Relaxed surfaces of NbGe4Mo7Si12 (P4/mmm)

Miller indices refer to the conventional cell with roughly a = 3.2 Å, c = 31.8 Å. A slab's termination, or an adsorbate's site, needn't be the most stable one. Unless it was free, the lattice is the bulk crystal's, which may come from another functional.

A (001) slab (4 Ge, 7 Mo, 1 Nb and 12 Si atoms), relaxed in r2SCAN with the first 17 atoms held:
24
Lattice="3.2349 0 0 0 3.2349 0 0 0 45.2008" pbc="T T F"
Ge 0 0 11.715
Mo 1.617 1.617 13.084
Si 0 0 14.359
Si 1.617 1.617 15.677
Mo 0 0 16.972
Si 1.617 1.617 18.249
Si 0 0 19.583
Mo 1.617 1.617 20.867
Si 0 0 22.147
Si 1.617 1.617 23.481
Mo 0 0 24.763
Si 1.617 1.617 26.045
Si 0 0 27.379
Mo 1.617 1.617 28.658
Si 0 0 29.943
Si 1.617 1.617 31.277
Mo 0 0 32.554
Ge 1.617 1.617 7.397
Nb 0 0 8.824
Ge 1.617 1.617 10.215
Si 1.617 1.617 33.858
Si 0 0 35.173
Mo 1.617 1.617 36.405
Ge 0 0 37.781
